Relaxed structures from a DFT study of the Al adatom on Al-terminated CsCl-type OsAl(111)

They can include metastable forms and reference structures, such as a clean host or a free molecule. Learned potentials proposed many of the starting structures, and made any amorphous part.

The clean face (6 Al and 5 Os atoms), relaxed in r2SCAN with the first 5 atoms held:
11
Lattice="4.2393 0 0 2.1197 3.6714 0 0 0 24" pbc="T T F"
Al 4.239 2.448 6.5
Os 0 0 7.365
Al 2.12 1.224 8.231
Os 4.239 2.448 9.096
Al 0 0 9.961
Os 2.12 1.224 10.827
Al 4.239 2.448 11.676
Os 0 0 12.515
Al 2.12 1.224 13.43
Os 4.239 2.448 14.257
Al 0 0 15.062

A slab (54 Al and 45 Os atoms), relaxed in r2SCAN with the first 45 atoms held:
99
Lattice="-6.359 11.0141 0 -12.718 0 0 0 0 24" pbc="T T F"
Al -12.718 2.448 6.5
Al -8.479 2.448 6.5
Al -4.239 2.448 6.5
Al -14.838 6.119 6.5
Al -10.598 6.119 6.5
Al -6.359 6.119 6.5
Al -16.957 9.79 6.5
Al -12.718 9.79 6.5
Al -8.479 9.79 6.5
Os -8.479 0 7.365
Os -4.239 0 7.365
Os 0 0 7.365
Os -10.598 3.671 7.365
Os -6.359 3.671 7.365
Os -2.12 3.671 7.365
Os -12.718 7.343 7.365
Os -8.479 7.343 7.365
Os -4.239 7.343 7.365
Al -10.598 1.224 8.231
Al -6.359 1.224 8.231
Al -2.12 1.224 8.231
Al -12.718 4.895 8.231
Al -8.479 4.895 8.231
Al -4.239 4.895 8.231
Al -14.838 8.566 8.231
Al -10.598 8.566 8.231
Al -6.359 8.566 8.231
Os -12.718 2.448 9.096
Os -8.479 2.448 9.096
Os -4.239 2.448 9.096
Os -14.838 6.119 9.096
Os -10.598 6.119 9.096
Os -6.359 6.119 9.096
Os -16.957 9.79 9.096
Os -12.718 9.79 9.096
Os -8.479 9.79 9.096
Al -8.479 0 9.961
Al -4.239 0 9.961
Al 0 0 9.961
Al -10.598 3.671 9.961
Al -6.359 3.671 9.961
Al -2.12 3.671 9.961
Al -12.718 7.343 9.961
Al -8.479 7.343 9.961
Al -4.239 7.343 9.961
Os -10.598 1.224 10.824
Os -6.359 1.224 10.824
Os -2.12 1.224 10.824
Os -12.718 4.895 10.824
Os -8.479 4.895 10.824
Os -4.239 4.895 10.824
Os -14.838 8.566 10.824
Os -10.598 8.566 10.824
Os -6.359 8.566 10.824
Al -12.718 2.448 11.676
Al -8.479 2.448 11.676
Al -4.239 2.448 11.676
Al -14.838 6.119 11.676
Al -10.598 6.119 11.676
Al -6.359 6.119 11.676
Al -16.957 9.79 11.676
Al -12.718 9.79 11.676
Al -8.479 9.79 11.676
Os -8.479 0 12.514
Os -4.239 0 12.514
Os 0 0 12.514
Os -10.598 3.671 12.514
Os -6.359 3.671 12.514
Os -2.12 3.671 12.514
Os -12.718 7.343 12.514
Os -8.479 7.343 12.514
Os -4.239 7.343 12.514
Al -10.598 1.224 13.426
Al -6.359 1.224 13.426
Al -2.12 1.224 13.426
Al -12.718 4.895 13.426
Al -8.479 4.895 13.426
Al -4.239 4.895 13.426
Al -14.838 8.566 13.426
Al -10.598 8.566 13.426
Al -6.359 8.566 13.426
Os -12.718 2.448 14.253
Os -8.479 2.448 14.253
Os -4.239 2.448 14.253
Os -14.838 6.119 14.253
Os -10.598 6.119 14.253
Os -6.359 6.119 14.253
Os -16.957 9.79 14.253
Os -12.718 9.79 14.253
Os -8.479 9.79 14.253
Al -8.479 0 15.065
Al -4.239 0 15.065
Al 0 0 15.065
Al -10.598 3.671 15.065
Al -6.359 3.671 15.065
Al -2.12 3.671 15.065
Al -12.718 7.343 15.065
Al -8.479 7.343 15.065
Al -4.239 7.343 15.065

A slab (55 Al and 45 Os atoms), relaxed in r2SCAN with the first 45 atoms held:
100
Lattice="-6.359 11.0141 0 -12.718 0 0 0 0 24" pbc="T T F"
Al -12.718 2.448 6.5
Al -8.479 2.448 6.5
Al -4.239 2.448 6.5
Al -14.838 6.119 6.5
Al -10.598 6.119 6.5
Al -6.359 6.119 6.5
Al -16.957 9.79 6.5
Al -12.718 9.79 6.5
Al -8.479 9.79 6.5
Os -8.479 0 7.365
Os -4.239 0 7.365
Os 0 0 7.365
Os -10.598 3.671 7.365
Os -6.359 3.671 7.365
Os -2.12 3.671 7.365
Os -12.718 7.343 7.365
Os -8.479 7.343 7.365
Os -4.239 7.343 7.365
Al -10.598 1.224 8.231
Al -6.359 1.224 8.231
Al -2.12 1.224 8.231
Al -12.718 4.895 8.231
Al -8.479 4.895 8.231
Al -4.239 4.895 8.231
Al -14.838 8.566 8.231
Al -10.598 8.566 8.231
Al -6.359 8.566 8.231
Os -12.718 2.448 9.096
Os -8.479 2.448 9.096
Os -4.239 2.448 9.096
Os -14.838 6.119 9.096
Os -10.598 6.119 9.096
Os -6.359 6.119 9.096
Os -16.957 9.79 9.096
Os -12.718 9.79 9.096
Os -8.479 9.79 9.096
Al -8.479 0 9.961
Al -4.239 0 9.961
Al 0 0 9.961
Al -10.598 3.671 9.961
Al -6.359 3.671 9.961
Al -2.12 3.671 9.961
Al -12.718 7.343 9.961
Al -8.479 7.343 9.961
Al -4.239 7.343 9.961
Os -12.718 4.895 10.738
Os -10.603 1.22 10.827
Os -6.359 1.224 10.792
Os -2.115 1.22 10.828
Os -8.477 4.901 10.828
Os -4.24 4.901 10.827
Os -14.843 8.565 10.828
Os -10.593 8.565 10.827
Os -6.359 8.567 10.811
Al -8.472 2.444 11.665
Al -4.246 2.444 11.665
Al -12.718 2.461 11.702
Al -14.826 6.112 11.702
Al -10.61 6.112 11.701
Al -6.359 6.128 11.678
Al -16.965 9.786 11.678
Al -12.718 9.798 11.665
Al -8.471 9.786 11.677
Os -12.718 0.018 12.518
Os -10.575 3.659 12.533
Os -6.359 3.695 12.517
Os -2.142 3.658 12.533
Os -16.941 7.334 12.518
Os -8.494 7.333 12.518
Os -12.718 7.369 12.533
Os -14.858 11.002 12.517
Os -10.578 11.003 12.517
Al -12.718 4.895 13.175
Al -6.359 1.224 13.34
Al -6.359 8.566 13.376
Al -10.619 1.233 13.467
Al -2.099 1.233 13.469
Al -8.496 4.908 13.469
Al -4.221 4.909 13.467
Al -14.84 8.545 13.469
Al -10.595 8.544 13.467
Os -8.439 2.423 14.231
Os -4.28 2.426 14.231
Os -12.717 9.837 14.231
Os -12.717 2.568 14.343
Os -14.733 6.059 14.343
Os -10.703 6.06 14.342
Os -6.358 6.163 14.253
Os -16.996 9.769 14.252
Os -8.441 9.768 14.252
Al -12.72 0.128 15.065
Al -10.465 3.597 15.124
Al -2.251 3.594 15.124
Al -6.362 3.734 15.066
Al -16.846 7.281 15.065
Al -8.587 7.277 15.065
Al -12.719 7.496 15.125
Al -14.891 10.98 15.066
Al -10.543 10.985 15.066
Al -12.718 4.895 15.722
